Relaxed structures: In0.3125Al0.6875As0.5625P0.4375/GaAs on GaAs(001)

Each layer is strained to the substrate's lattice, and an alloy is one quasirandom cell.

A superlattice of the two layers (Al18As36Ga24In6P12), relaxed in r2SCAN:
96
Lattice="7.9917 0 0 0 7.9917 0 0 0 34.2148" pbc="T T T"
Al 4.02 4.011 0.692
Al 7.968 4.018 0.693
Al 4.018 7.97 0.714
Al 7.974 7.962 0.74
P 5.993 4.094 2.003
P 5.981 7.884 2.046
As 1.998 3.998 2.106
As 2.017 7.981 2.167
In 6 2.01 3.457
Al 5.98 5.968 3.46
Al 1.983 2.022 3.561
Al 2.019 5.959 3.582
P 7.954 5.975 4.791
P 0.068 2.009 4.914
P 4.044 5.878 4.89
As 3.927 2.105 5.037
In 7.942 4.03 6.424
In 4.016 7.903 6.432
In 7.969 7.953 6.374
Al 4.057 4.084 6.471
As 2.084 4.126 7.909
P 5.911 4.02 7.983
As 1.974 7.872 8.006
As 6.012 7.988 8.082
In 2.012 2.028 9.445
Al 5.974 2.071 9.388
Al 6.018 5.937 9.423
Al 1.955 5.969 9.481
As 3.998 5.982 10.847
P 7.971 5.962 10.817
As 7.867 2.026 10.932
As 4.117 2.013 10.971
Al 7.933 7.907 12.225
Al 4.037 4.038 12.336
Al 7.942 4.079 12.278
Al 4.046 7.953 12.308
P 6.015 7.855 13.627
As 1.975 4.016 13.694
P 6.008 4.132 13.651
As 1.969 7.973 13.657
In 6.048 1.991 15.018
Al 1.938 1.99 15.084
Al 1.99 6.003 15.14
Al 6.002 5.999 15.108
P 0.082 1.995 16.538
As 3.915 1.993 16.509
P 4.002 6.001 16.453
P 7.987 5.999 16.466
Ga 0.014 4.013 17.828
Ga 3.989 4.054 17.846
Ga 0.013 7.976 17.833
Ga 3.99 7.936 17.858
As 1.996 4.02 19.275
As 6.002 4.004 19.25
As 1.995 7.967 19.28
As 6.003 7.983 19.256
Ga 2.001 1.999 20.673
Ga 5.994 1.999 20.671
Ga 1.992 5.992 20.718
Ga 6.004 5.993 20.688
As 0.001 1.999 22.101
As 3.999 1.998 22.101
As 4.005 5.994 22.114
As 7.987 5.994 22.129
Ga 4 0.002 23.533
Ga 7.99 0.006 23.538
Ga 4 3.994 23.533
Ga 7.99 3.991 23.539
As 2.001 0.001 24.957
As 5.994 0.003 24.962
As 2.001 3.994 24.956
As 5.993 3.993 24.961
Ga 2 1.999 26.381
Ga 5.993 1.999 26.386
Ga 2 5.993 26.381
Ga 5.994 5.993 26.386
As 0.002 1.999 27.802
As 3.996 1.999 27.805
As 0.003 5.992 27.807
As 3.995 5.991 27.811
Ga 0.002 0.003 29.226
Ga 3.995 0.004 29.228
Ga 0.002 3.992 29.231
Ga 3.996 3.991 29.236
As 1.998 0.01 30.649
As 5.996 0.003 30.645
As 1.996 3.984 30.658
As 5.997 3.99 30.656
Ga 1.995 1.992 32.101
Ga 5.999 1.991 32.083
Ga 1.998 5.997 32.053
Ga 5.995 5.998 32.065
As 4.007 1.989 33.519
As 7.983 1.983 33.535
As 0.009 6.003 33.482
As 3.988 5.997 33.478
